Relaxed structures from a DFT study of W substituting for Si at the (113) twin boundary in C54 TiSi2

They can include metastable forms and reference structures, such as a clean host or a free molecule. Learned potentials proposed many of the starting structures, and made any amorphous part.

A periodic cell (Si95Ti48W), relaxed in r2SCAN with the first 20 atoms held:
144
Lattice="9.5151 0 0 3.6002 7.5218 0 0 0 28.5201" pbc="T T T"
Si 4.846 6.03 0.62
Si 9.604 6.03 0.62
Si 2.332 2.714 0.798
Si 7.089 2.714 0.798
Si 7.17 7.119 0.988
Si 11.927 7.119 0.988
Ti 4.736 3.611 1.325
Ti 9.494 3.611 1.325
Ti 1.089 0.76 1.959
Ti 5.847 0.76 1.959
Si 5.851 3.106 26.731
Si 10.609 3.106 26.731
Si 4.641 5.986 26.879
Si 9.398 5.986 26.879
Ti 3.598 1.864 27.319
Ti 8.355 1.864 27.319
Si 1.187 0.91 28.019
Si 5.945 0.91 28.019
Ti 2.397 4.916 28.019
Ti 7.155 4.916 28.019
Si 2.348 4.865 2.131
Si 7.107 4.865 2.132
Si 3.524 1.887 2.758
Si 8.281 1.89 2.761
Si 4.794 5.92 3.013
Si 9.552 5.917 3.014
Si 5.932 3.065 3.505
Si 10.689 3.066 3.504
Ti 7.142 7.046 3.667
Ti 11.898 7.046 3.667
Ti 8.294 4.149 4.303
Ti 3.536 4.15 4.297
Si 1.129 0.711 4.49
Si 5.887 0.706 4.492
Si 5.934 5.306 5.118
Si 10.689 5.305 5.121
Si 3.579 1.8 5.262
Si 8.337 1.799 5.268
Si 3.605 6.415 5.829
Si 8.362 6.41 5.837
Ti 5.939 2.939 6.043
Ti 10.698 2.938 6.042
Ti 2.357 0.038 6.62
Ti 7.116 0.031 6.621
Si 3.537 4.099 6.835
Si 8.303 4.093 6.847
Si 4.713 1.179 7.411
Si 9.475 1.183 7.427
Si 5.987 5.204 7.608
Si 10.745 5.189 7.62
Si 2.411 2.296 8.17
Si 7.171 2.287 8.16
Ti 3.576 6.348 8.366
Ti 8.34 6.347 8.386
Ti 4.771 3.425 8.958
Ti 9.524 3.423 8.997
Si 5.937 7.513 9.16
Si 10.694 7.495 9.165
Si 2.374 4.582 9.8
Si 7.129 4.588 9.789
Si 9.556 1.047 9.947
Si 4.801 1.071 9.931
Si 4.82 5.704 10.444
Si 9.583 5.688 10.514
Ti 2.373 2.212 10.719
Ti 7.138 2.248 10.688
Ti 7.194 6.806 11.283
Ti 11.9 6.8 11.307
Si 4.744 3.384 11.503
Si 9.512 3.417 11.573
Si 5.977 0.474 12.083
Si 1.219 0.415 12.22
Si 2.518 4.39 12.446
Si 7.297 4.435 12.435
Si 8.427 1.499 12.623
Si 3.732 1.513 12.656
Ti 4.843 5.539 12.909
Ti 9.549 5.68 13.063
Ti 5.985 2.641 13.731
Ti 10.721 2.57 13.753
Si 12.133 6.545 13.773
Si 7.15 6.684 13.751
Si 8.605 1.442 14.92
Si 3.255 1.471 14.939
W 4.85 7.257 14.942
Si 6.021 4.86 15.031
Si 10.772 4.803 15.081
Si 5.98 0.456 15.264
Ti 3.626 3.973 15.525
Ti 8.368 3.915 15.582
Ti 7.308 6.778 16.271
Ti 11.921 6.784 16.294
Si 1.244 2.579 16.362
Si 5.999 2.675 16.368
Si 9.586 5.612 17.055
Si 4.802 5.688 17.052
Si 3.599 1.617 17.293
Si 8.271 1.63 17.278
Si 2.415 4.468 17.756
Si 7.153 4.479 17.762
Ti 1.21 0.504 17.991
Ti 5.973 0.472 17.951
Ti 4.827 3.397 18.561
Ti 9.583 3.362 18.568
Si 7.221 6.814 18.79
Si 11.991 6.81 18.797
Si 2.436 2.228 19.4
Si 7.171 2.213 19.401
Si 4.772 5.74 19.549
Si 9.533 5.712 19.543
Si 4.758 1.104 20.115
Si 9.512 1.111 20.13
Ti 2.422 4.582 20.321
Ti 7.17 4.576 20.315
Ti 5.999 7.491 20.912
Ti 10.753 7.48 20.913
Si 4.813 3.418 21.115
Si 9.57 3.421 21.116
Si 3.644 6.334 21.706
Si 8.401 6.327 21.696
Si 2.373 2.324 21.894
Si 7.133 2.317 21.895
Si 5.954 5.216 22.444
Si 10.71 5.215 22.449
Ti 4.78 1.161 22.656
Ti 9.537 1.163 22.664
Ti 3.598 4.077 23.266
Ti 8.354 4.074 23.265
Si 2.429 0.002 23.449
Si 7.185 0 23.45
Si 5.999 2.908 24.073
Si 10.756 2.91 24.075
Si 3.571 6.44 24.214
Si 8.328 6.441 24.21
Si 3.55 1.805 24.784
Si 8.306 1.805 24.787
Ti 6 5.255 24.98
Ti 10.757 5.256 24.98
Ti 1.199 0.702 25.589
Ti 5.955 0.702 25.589
Si 3.614 4.061 25.833
Si 8.371 4.062 25.833
Si 7.153 7.059 26.376
Si 11.91 7.059 26.378

A periodic cell (Si95Ti48W), relaxed in r2SCAN with the first 20 atoms held:
144
Lattice="9.5151 0 0 3.6002 7.5218 0 0 0 28.5201" pbc="T T T"
Si 4.846 6.03 0.62
Si 9.604 6.03 0.62
Si 2.332 2.714 0.798
Si 7.089 2.714 0.798
Si 7.17 7.119 0.988
Si 11.927 7.119 0.988
Ti 4.736 3.611 1.325
Ti 9.494 3.611 1.325
Ti 1.089 0.76 1.959
Ti 5.847 0.76 1.959
Si 5.851 3.106 26.731
Si 10.609 3.106 26.731
Si 4.641 5.986 26.879
Si 9.398 5.986 26.879
Ti 3.598 1.864 27.319
Ti 8.355 1.864 27.319
Si 1.187 0.91 28.019
Si 5.945 0.91 28.019
Ti 2.397 4.916 28.019
Ti 7.155 4.916 28.019
Si 2.341 4.87 2.134
Si 7.1 4.871 2.131
Si 3.52 1.906 2.768
Si 8.278 1.905 2.767
Si 4.782 5.931 3.017
Si 9.542 5.931 3.016
Si 5.916 3.086 3.513
Si 10.674 3.085 3.516
Ti 7.128 7.066 3.667
Ti 11.886 7.065 3.67
Ti 3.517 4.178 4.313
Ti 8.275 4.18 4.31
Si 1.112 0.734 4.498
Si 5.87 0.736 4.495
Si 5.913 5.345 5.13
Si 10.667 5.341 5.133
Si 3.554 1.832 5.276
Si 8.313 1.834 5.275
Si 8.331 6.458 5.846
Si 3.574 6.455 5.851
Ti 5.911 2.982 6.051
Ti 10.671 2.977 6.059
Ti 2.322 0.088 6.647
Ti 7.082 0.084 6.639
Si 8.27 4.149 6.849
Si 3.505 4.142 6.857
Si 4.68 1.242 7.436
Si 9.434 1.239 7.441
Si 5.944 5.254 7.621
Si 10.707 5.25 7.63
Si 2.366 2.353 8.211
Si 7.128 2.359 8.178
Ti 3.537 6.407 8.397
Ti 8.297 6.413 8.388
Ti 4.722 3.5 8.995
Ti 9.476 3.503 9.003
Si 2.296 0.042 9.193
Si 7.044 0.06 9.182
Si 2.304 4.656 9.82
Si 7.079 4.673 9.789
Si 4.736 1.141 9.953
Si 9.511 1.141 9.959
Si 4.758 5.772 10.528
Si 9.518 5.789 10.523
Ti 7.062 2.331 10.703
Ti 2.342 2.299 10.774
Ti 7.114 6.92 11.341
Ti 11.867 6.882 11.317
Si 4.704 3.487 11.559
Si 9.444 3.523 11.573
Si 5.868 0.562 12.115
Si 1.138 0.534 12.173
Si 7.138 4.538 12.344
Si 2.473 4.473 12.455
Si 8.406 1.602 12.6
Si 3.59 1.779 12.933
Ti 4.712 5.711 13.05
Ti 9.396 5.755 13.057
Ti 5.977 2.687 13.721
Ti 10.648 2.721 13.738
Si 11.85 6.646 13.735
Si 6.974 6.933 13.82
Si 8.324 1.473 14.871
Si 6.141 4.877 14.944
Si 1.229 0.323 14.985
Si 10.691 4.912 15.022
Si 5.917 0.305 15.054
Ti 3.589 4.099 15.305
W 3.552 1.534 15.402
Ti 8.415 3.843 15.659
Ti 12.128 6.772 16.192
Si 5.989 2.63 16.32
Ti 7.37 6.595 16.302
Si 1.429 2.731 16.354
Si 4.919 5.553 16.985
Si 9.671 5.573 17.064
Si 8.34 1.586 17.242
Si 2.517 4.465 17.741
Si 3.628 1.243 17.817
Si 7.194 4.359 17.79
Ti 1.263 0.431 17.869
Ti 6.013 0.427 17.885
Ti 9.643 3.317 18.535
Ti 4.847 3.313 18.551
Si 12.013 6.78 18.73
Si 7.29 6.609 18.847
Si 7.23 2.147 19.385
Si 2.329 2.218 19.462
Si 4.808 5.673 19.525
Si 9.589 5.654 19.556
Si 4.829 1.04 20.132
Si 9.548 1.047 20.093
Ti 7.207 4.511 20.338
Ti 2.46 4.56 20.311
Ti 6.043 7.431 20.917
Ti 10.803 7.432 20.895
Si 4.842 3.372 21.106
Si 9.612 3.37 21.109
Si 3.69 6.294 21.693
Si 8.444 6.28 21.716
Si 2.408 2.269 21.919
Si 7.146 2.27 21.892
Si 5.973 5.183 22.449
Si 10.74 5.179 22.445
Ti 9.558 1.132 22.648
Ti 4.799 1.125 22.661
Ti 3.622 4.046 23.257
Ti 8.378 4.042 23.254
Si 10.808 7.491 23.445
Si 6.048 7.489 23.454
Si 6.019 2.883 24.074
Si 10.771 2.887 24.079
Si 3.586 6.417 24.208
Si 8.345 6.409 24.218
Si 3.564 1.787 24.783
Si 8.322 1.786 24.778
Ti 6.01 5.235 24.984
Ti 10.769 5.239 24.983
Ti 1.21 0.689 25.587
Ti 5.968 0.688 25.585
Si 3.623 4.052 25.83
Si 8.383 4.051 25.828
Si 7.158 7.052 26.376
Si 11.917 7.053 26.374

A periodic cell (Si95Ti48W), relaxed in r2SCAN with the first 20 atoms held:
144
Lattice="9.5151 0 0 3.6002 7.5218 0 0 0 28.5201" pbc="T T T"
Si 4.846 6.03 0.62
Si 9.604 6.03 0.62
Si 2.332 2.714 0.798
Si 7.089 2.714 0.798
Si 7.17 7.119 0.988
Si 11.927 7.119 0.988
Ti 4.736 3.611 1.325
Ti 9.494 3.611 1.325
Ti 1.089 0.76 1.959
Ti 5.847 0.76 1.959
Si 5.851 3.106 26.731
Si 10.609 3.106 26.731
Si 4.641 5.986 26.879
Si 9.398 5.986 26.879
Ti 3.598 1.864 27.319
Ti 8.355 1.864 27.319
Si 1.187 0.91 28.019
Si 5.945 0.91 28.019
Ti 2.397 4.916 28.019
Ti 7.155 4.916 28.019
Si 2.345 4.867 2.131
Si 7.102 4.868 2.129
Si 3.522 1.895 2.761
Si 8.279 1.894 2.76
Si 4.787 5.923 3.013
Si 9.545 5.924 3.012
Si 5.924 3.074 3.504
Si 10.682 3.071 3.507
Ti 7.134 7.053 3.665
Ti 11.891 7.053 3.665
Ti 3.526 4.16 4.303
Ti 8.284 4.162 4.299
Si 1.119 0.718 4.492
Si 5.877 0.72 4.489
Si 5.923 5.321 5.12
Si 10.679 5.319 5.122
Si 3.566 1.81 5.265
Si 8.323 1.815 5.264
Si 3.591 6.426 5.834
Si 8.347 6.432 5.834
Ti 5.923 2.956 6.041
Ti 10.685 2.952 6.044
Ti 2.34 0.054 6.627
Ti 7.099 0.053 6.619
Si 3.525 4.109 6.845
Si 8.284 4.119 6.839
Si 4.694 1.204 7.422
Si 9.453 1.201 7.412
Si 5.969 5.218 7.613
Si 10.723 5.217 7.614
Si 2.392 2.311 8.182
Si 7.154 2.319 8.156
Ti 3.557 6.371 8.376
Ti 8.315 6.373 8.376
Ti 4.752 3.445 8.975
Ti 9.503 3.452 8.982
Si 7.053 0.016 9.149
Si 2.312 0.003 9.17
Si 2.352 4.593 9.786
Si 7.103 4.625 9.797
Si 4.78 1.079 9.944
Si 9.513 1.097 9.93
Si 4.797 5.704 10.477
Si 9.559 5.72 10.495
Ti 2.336 2.257 10.735
Ti 7.094 2.28 10.687
Ti 7.133 6.837 11.322
Ti 11.891 6.825 11.254
Si 4.685 3.446 11.543
Si 9.504 3.447 11.548
Si 1.116 0.413 12.085
Si 6.02 0.477 12.181
Si 7.3 4.437 12.426
Si 3.723 1.522 12.635
Si 8.392 1.577 12.623
Si 2.489 4.478 12.569
Ti 4.84 5.603 13.008
Ti 9.569 5.632 13.03
Ti 5.951 2.661 13.741
Ti 10.699 2.588 13.756
Si 7.247 6.627 13.759
W 12.115 6.803 13.839
Si 3.417 1.48 14.886
Si 8.272 1.563 14.931
Si 10.848 4.885 15.031
Si 6.105 0.209 15.059
Si 6.072 4.836 15.075
Si 1.126 0.256 15.27
Ti 3.64 3.933 15.564
Ti 8.435 3.931 15.568
Ti 7.311 6.764 16.227
Si 5.998 2.624 16.35
Si 10.762 2.645 16.393
Ti 12.03 6.778 16.402
Si 4.867 5.61 17.051
Si 9.64 5.604 17.054
Si 3.587 1.583 17.27
Si 8.351 1.624 17.33
Si 2.442 4.434 17.785
Si 7.207 4.43 17.765
Ti 1.223 0.461 17.948
Ti 6.007 0.454 17.918
Ti 4.851 3.341 18.57
Ti 9.609 3.366 18.595
Si 7.245 6.788 18.76
Si 12.007 6.798 18.857
Si 2.458 2.188 19.396
Si 7.195 2.194 19.411
Si 4.812 5.688 19.545
Si 9.557 5.714 19.553
Si 4.782 1.079 20.103
Si 9.538 1.1 20.134
Ti 2.442 4.551 20.338
Ti 7.199 4.561 20.32
Ti 6.026 7.459 20.906
Ti 10.776 7.47 20.935
Si 4.839 3.395 21.118
Si 9.594 3.408 21.134
Si 3.667 6.318 21.703
Si 8.423 6.314 21.701
Si 2.392 2.297 21.893
Si 7.153 2.306 21.904
Si 5.971 5.2 22.447
Si 10.727 5.207 22.456
Ti 4.796 1.146 22.658
Ti 9.553 1.148 22.669
Ti 3.612 4.062 23.264
Ti 8.368 4.067 23.271
Si 6.043 7.509 23.448
Si 10.8 7.513 23.464
Si 6.009 2.9 24.076
Si 10.771 2.9 24.076
Si 3.584 6.428 24.215
Si 8.34 6.432 24.216
Si 3.559 1.796 24.782
Si 8.317 1.799 24.788
Ti 6.008 5.248 24.983
Ti 10.766 5.247 24.987
Ti 1.208 0.696 25.588
Ti 5.963 0.698 25.591
Si 3.62 4.057 25.832
Si 8.376 4.058 25.836
Si 7.158 7.057 26.377
Si 11.915 7.058 26.378

A periodic cell (Si95Ti48W), relaxed in r2SCAN with the first 20 atoms held:
144
Lattice="9.5151 0 0 3.6002 7.5218 0 0 0 28.5201" pbc="T T T"
Si 4.846 6.03 0.62
Si 9.604 6.03 0.62
Si 2.332 2.714 0.798
Si 7.089 2.714 0.798
Si 7.17 7.119 0.988
Si 11.927 7.119 0.988
Ti 4.736 3.611 1.325
Ti 9.494 3.611 1.325
Ti 1.089 0.76 1.959
Ti 5.847 0.76 1.959
Si 5.851 3.106 26.731
Si 10.609 3.106 26.731
Si 4.641 5.986 26.879
Si 9.398 5.986 26.879
Ti 3.598 1.864 27.319
Ti 8.355 1.864 27.319
Si 1.187 0.91 28.019
Si 5.945 0.91 28.019
Ti 2.397 4.916 28.019
Ti 7.155 4.916 28.019
Si 2.361 4.862 2.131
Si 7.12 4.859 2.134
Si 3.53 1.876 2.756
Si 8.287 1.879 2.757
Si 4.817 5.912 3.011
Si 9.575 5.911 3.014
Si 5.954 3.049 3.505
Si 10.71 3.056 3.501
Ti 7.171 7.031 3.671
Ti 11.927 7.033 3.665
Ti 3.563 4.132 4.289
Ti 8.322 4.132 4.297
Si 1.167 0.696 4.488
Si 5.924 0.687 4.497
Si 5.969 5.274 5.102
Si 10.723 5.284 5.116
Si 3.63 1.777 5.254
Si 8.38 1.776 5.259
Si 3.656 6.387 5.808
Si 8.41 6.377 5.834
Ti 10.749 2.914 6.044
Ti 5.993 2.909 6.059
Ti 2.412 0.01 6.614
Ti 7.169 0.011 6.632
Si 3.589 4.065 6.827
Si 8.357 4.057 6.845
Si 4.759 1.145 7.413
Si 9.533 1.145 7.4
Si 6.041 5.181 7.588
Si 10.825 5.16 7.614
Si 7.247 2.233 8.201
Si 2.485 2.255 8.179
Ti 3.651 6.3 8.341
Ti 8.436 6.305 8.385
Ti 4.849 3.366 8.918
Ti 9.613 3.388 8.962
Si 6.066 7.476 9.164
Si 10.826 7.456 9.184
Si 7.183 4.516 9.671
Si 2.492 4.473 9.792
Si 4.92 0.983 9.941
Si 9.619 0.992 9.883
Si 4.924 5.745 10.351
Si 9.755 5.638 10.471
Ti 2.352 2.051 10.785
Ti 7.244 2.261 10.814
Ti 7.397 6.608 11.287
Ti 12.072 6.692 11.33
Si 4.603 3.126 11.395
Si 9.623 3.408 11.49
Si 6.164 0.401 12.158
Si 9.456 1.153 12.463
Si 2.741 4.311 12.454
Si 3.972 1.255 12.552
Ti 5.303 5.071 12.619
Si 7.788 3.958 12.873
Ti 9.941 5.57 13.004
W 5.657 7.512 13.417
Ti 5.838 2.614 13.811
Ti 10.707 2.766 13.849
Si 7.715 6.178 13.874
Si 3.333 6.311 13.918
Si 8.19 1.622 14.62
Si 3.547 1.568 14.816
Si 5.836 4.999 15.027
Si 5.94 0.366 15.179
Si 10.665 4.88 15.258
Si 0.923 0.489 15.488
Ti 3.514 3.961 15.548
Ti 8.255 3.991 15.563
Ti 7.058 6.878 16.228
Ti 11.813 6.865 16.207
Si 5.902 2.744 16.389
Si 10.675 2.733 16.457
Si 4.675 5.712 17.023
Si 8.206 1.722 17.15
Si 9.374 5.723 17.072
Si 3.465 1.673 17.245
Si 2.318 4.553 17.767
Si 7.031 4.552 17.756
Ti 5.877 0.539 17.924
Ti 1.105 0.537 17.992
Ti 4.712 3.432 18.559
Ti 9.462 3.424 18.578
Si 11.875 6.884 18.749
Si 7.127 6.879 18.765
Si 2.344 2.271 19.389
Si 7.111 2.259 19.351
Si 4.679 5.775 19.537
Si 9.455 5.769 19.537
Si 4.676 1.15 20.097
Si 9.414 1.159 20.12
Ti 2.335 4.625 20.309
Ti 7.092 4.619 20.302
Ti 2.32 0.004 20.9
Ti 7.076 0 20.896
Si 4.742 3.459 21.105
Si 9.501 3.459 21.115
Si 3.57 6.365 21.691
Si 8.325 6.364 21.689
Si 2.309 2.357 21.884
Si 7.066 2.359 21.869
Si 5.889 5.246 22.437
Si 10.648 5.25 22.442
Ti 4.723 1.191 22.643
Ti 9.481 1.192 22.654
Ti 3.544 4.099 23.263
Ti 8.298 4.1 23.264
Si 2.381 0.027 23.438
Si 7.138 0.03 23.437
Si 5.955 2.922 24.063
Si 10.71 2.926 24.069
Si 3.535 6.464 24.204
Si 8.293 6.465 24.201
Si 3.513 1.82 24.784
Si 8.268 1.821 24.787
Ti 5.975 5.27 24.968
Ti 10.732 5.272 24.969
Ti 1.168 0.713 25.587
Ti 5.925 0.713 25.587
Si 3.597 4.071 25.829
Si 8.354 4.073 25.831
Si 7.137 7.062 26.373
Si 11.895 7.062 26.374

A periodic cell (Si95Ti48W), relaxed in r2SCAN with the first 20 atoms held:
144
Lattice="9.5151 0 0 3.6002 7.5218 0 0 0 28.5201" pbc="T T T"
Si 4.846 6.03 0.62
Si 9.604 6.03 0.62
Si 2.332 2.714 0.798
Si 7.089 2.714 0.798
Si 7.17 7.119 0.988
Si 11.927 7.119 0.988
Ti 4.736 3.611 1.325
Ti 9.494 3.611 1.325
Ti 1.089 0.76 1.959
Ti 5.847 0.76 1.959
Si 5.851 3.106 26.731
Si 10.609 3.106 26.731
Si 4.641 5.986 26.879
Si 9.398 5.986 26.879
Ti 3.598 1.864 27.319
Ti 8.355 1.864 27.319
Si 1.187 0.91 28.019
Si 5.945 0.91 28.019
Ti 2.397 4.916 28.019
Ti 7.155 4.916 28.019
Si 2.346 4.867 2.13
Si 7.103 4.867 2.129
Si 3.523 1.891 2.757
Si 8.281 1.892 2.756
Si 4.788 5.921 3.011
Si 9.546 5.923 3.011
Si 5.927 3.07 3.503
Si 10.685 3.07 3.502
Ti 7.135 7.05 3.663
Ti 11.893 7.051 3.664
Ti 3.531 4.155 4.298
Ti 8.287 4.157 4.295
Si 1.122 0.715 4.49
Si 5.878 0.715 4.488
Si 5.926 5.314 5.118
Si 10.683 5.313 5.114
Si 3.567 1.806 5.261
Si 8.323 1.809 5.258
Si 3.594 6.421 5.83
Si 8.351 6.422 5.831
Ti 5.926 2.948 6.039
Ti 10.687 2.949 6.038
Ti 2.345 0.044 6.623
Ti 7.102 0.046 6.614
Si 3.53 4.11 6.839
Si 8.285 4.109 6.832
Si 4.699 1.19 7.411
Si 9.458 1.19 7.402
Si 5.974 5.205 7.61
Si 10.73 5.213 7.603
Si 2.399 2.303 8.156
Si 7.154 2.304 8.154
Ti 3.566 6.362 8.37
Ti 8.323 6.36 8.374
Ti 4.752 3.436 8.98
Ti 9.507 3.448 8.959
Si 5.919 7.515 9.169
Si 10.674 7.517 9.155
Si 2.349 4.612 9.775
Si 7.111 4.603 9.784
Si 4.777 1.067 9.93
Si 9.519 1.079 9.895
Si 4.802 5.696 10.489
Si 9.556 5.718 10.502
Ti 2.341 2.257 10.683
Ti 7.104 2.256 10.684
Ti 7.152 6.79 11.305
Ti 11.904 6.821 11.294
Si 4.74 3.42 11.546
Si 9.466 3.459 11.496
Si 1.191 0.433 12.081
Si 5.944 0.452 12.094
Si 2.51 4.445 12.369
Si 7.275 4.39 12.478
Si 3.695 1.49 12.58
Si 8.467 1.511 12.574
Ti 4.778 5.623 13.022
Ti 9.548 5.64 13.068
Ti 10.706 2.624 13.536
Si 11.94 6.562 13.746
Ti 5.932 2.599 13.766
Si 7.168 6.593 13.76
Si 1.201 0.122 14.681
Si 3.537 1.489 14.858
Si 8.363 1.516 14.865
Si 10.787 4.689 15.144
Si 5.998 4.808 15.092
Si 5.978 0.393 15.28
Ti 3.64 3.883 15.633
Ti 8.375 3.949 15.567
W 1.23 2.188 16.106
Ti 7.251 6.786 16.25
Ti 12.072 6.76 16.218
Si 6.069 2.641 16.403
Si 9.611 5.647 17.033
Si 4.842 5.592 17.078
Si 3.531 1.642 17.31
Si 8.376 1.615 17.281
Si 2.345 4.293 17.737
Si 7.218 4.458 17.79
Ti 5.99 0.481 17.94
Ti 1.249 0.424 18.044
Ti 4.855 3.352 18.579
Ti 9.594 3.365 18.601
Si 7.254 6.804 18.786
Si 12.012 6.779 18.775
Si 2.437 2.215 19.434
Si 7.226 2.203 19.401
Si 9.564 5.719 19.548
Si 4.782 5.68 19.584
Si 4.791 1.08 20.128
Si 9.494 1.092 20.136
Ti 2.427 4.572 20.326
Ti 7.202 4.564 20.331
Ti 6.016 7.464 20.914
Ti 10.781 7.471 20.914
Si 4.828 3.402 21.126
Si 9.591 3.409 21.141
Si 3.653 6.32 21.716
Si 8.423 6.323 21.701
Si 2.391 2.304 21.91
Si 7.141 2.305 21.904
Si 5.962 5.205 22.45
Si 10.725 5.207 22.455
Ti 4.793 1.149 22.667
Ti 9.55 1.152 22.674
Ti 3.609 4.067 23.271
Ti 8.362 4.069 23.27
Si 6.04 7.513 23.456
Si 10.797 7.515 23.456
Si 6.006 2.902 24.078
Si 10.763 2.907 24.081
Si 3.579 6.431 24.221
Si 8.337 6.434 24.215
Si 3.556 1.798 24.788
Si 8.313 1.798 24.791
Ti 6.007 5.249 24.985
Ti 10.764 5.252 24.986
Ti 1.204 0.699 25.59
Ti 5.962 0.698 25.59
Si 3.618 4.059 25.836
Si 8.376 4.059 25.836
Si 7.156 7.058 26.379
Si 11.913 7.057 26.383

A periodic cell (Si95Ti48W), relaxed in r2SCAN with the first 20 atoms held:
144
Lattice="9.5151 0 0 3.6002 7.5218 0 0 0 28.5201" pbc="T T T"
Si 4.846 6.03 0.62
Si 9.604 6.03 0.62
Si 2.332 2.714 0.798
Si 7.089 2.714 0.798
Si 7.17 7.119 0.988
Si 11.927 7.119 0.988
Ti 4.736 3.611 1.325
Ti 9.494 3.611 1.325
Ti 1.089 0.76 1.959
Ti 5.847 0.76 1.959
Si 5.851 3.106 26.731
Si 10.609 3.106 26.731
Si 4.641 5.986 26.879
Si 9.398 5.986 26.879
Ti 3.598 1.864 27.319
Ti 8.355 1.864 27.319
Si 1.187 0.91 28.019
Si 5.945 0.91 28.019
Ti 2.397 4.916 28.019
Ti 7.155 4.916 28.019
Si 2.353 4.863 2.134
Si 7.113 4.865 2.13
Si 3.528 1.889 2.759
Si 8.286 1.885 2.76
Si 4.802 5.919 3.013
Si 9.565 5.917 3.014
Si 5.941 3.064 3.497
Si 10.699 3.061 3.508
Ti 7.155 7.046 3.663
Ti 11.913 7.041 3.671
Ti 3.55 4.147 4.301
Ti 8.306 4.144 4.292
Si 1.149 0.702 4.495
Si 5.904 0.709 4.487
Si 5.953 5.303 5.107
Si 10.706 5.293 5.12
Si 3.601 1.797 5.263
Si 8.363 1.796 5.266
Si 3.626 6.405 5.839
Si 8.382 6.41 5.819
Ti 5.964 2.938 6.032
Ti 10.725 2.927 6.056
Ti 2.382 0.038 6.628
Ti 7.14 0.024 6.61
Si 3.563 4.082 6.849
Si 8.331 4.097 6.83
Si 4.748 1.185 7.408
Si 9.501 1.17 7.436
Si 5.998 5.2 7.587
Si 10.787 5.183 7.62
Si 7.194 2.286 8.138
Si 2.44 2.282 8.209
Ti 8.378 6.346 8.344
Ti 3.617 6.333 8.385
Ti 4.799 3.43 8.985
Ti 9.552 3.413 8.975
Si 10.757 7.494 9.14
Si 5.959 7.478 9.185
Si 7.149 4.594 9.708
Si 2.404 4.553 9.817
Si 4.809 1.079 9.901
Si 9.65 1.04 9.969
Si 9.613 5.71 10.443
Si 4.855 5.65 10.497
Ti 7.227 2.245 10.648
Ti 2.453 2.191 10.798
Ti 7.212 6.8 11.306
Ti 11.941 6.786 11.315
Si 9.579 3.437 11.53
Si 4.685 3.211 11.64
Si 6.012 0.515 11.955
Si 7.303 4.361 12.177
Si 1.391 0.455 12.342
Si 2.596 4.348 12.497
Si 8.574 1.474 12.604
Ti 9.57 5.706 12.933
Ti 4.845 5.536 12.97
W 4.032 1.009 13.431
Ti 6.066 2.673 13.75
Ti 10.623 2.696 13.746
Si 7.294 6.05 13.815
Si 12.008 6.564 13.751
Si 8.191 1.529 14.885
Si 10.7 4.912 15.007
Si 4.595 7.138 15.062
Si 5.82 4.841 15.17
Si 5.81 0.582 15.306
Si 2.565 1.414 15.356
Ti 3.505 3.855 15.501
Ti 8.282 4.027 15.544
Ti 7.209 6.797 16.247
Ti 11.835 6.824 16.244
Si 5.98 2.71 16.436
Si 10.523 2.871 16.381
Si 9.527 5.652 17.036
Si 4.632 5.595 17.099
Si 8.272 1.626 17.286
Si 3.637 1.601 17.39
Si 2.35 4.464 17.758
Si 7.122 4.493 17.784
Ti 1.17 0.487 17.86
Ti 5.925 0.494 17.951
Ti 4.775 3.409 18.604
Ti 9.515 3.389 18.588
Si 7.163 6.826 18.777
Si 11.94 6.826 18.763
Si 2.366 2.224 19.365
Si 7.139 2.231 19.404
Si 9.487 5.739 19.545
Si 4.731 5.747 19.576
Si 4.708 1.114 20.125
Si 9.487 1.108 20.088
Ti 2.381 4.588 20.308
Ti 7.13 4.595 20.319
Ti 5.967 7.496 20.909
Ti 10.726 7.492 20.902
Si 4.786 3.422 21.135
Si 9.544 3.425 21.121
Si 3.603 6.337 21.707
Si 8.37 6.337 21.699
Si 2.34 2.331 21.889
Si 7.1 2.325 21.895
Si 5.922 5.227 22.449
Si 10.678 5.227 22.441
Ti 9.51 1.169 22.645
Ti 4.749 1.169 22.658
Ti 3.568 4.082 23.269
Ti 8.329 4.081 23.263
Si 2.405 0.009 23.447
Si 7.163 0.009 23.442
Si 5.976 2.911 24.075
Si 10.734 2.91 24.069
Si 3.555 6.447 24.213
Si 8.311 6.446 24.211
Si 3.53 1.809 24.788
Si 8.292 1.807 24.783
Ti 5.988 5.259 24.977
Ti 10.747 5.259 24.975
Ti 1.182 0.704 25.588
Ti 5.941 0.705 25.587
Si 3.607 4.064 25.834
Si 8.365 4.065 25.831
Si 7.144 7.059 26.376
Si 11.9 7.059 26.38
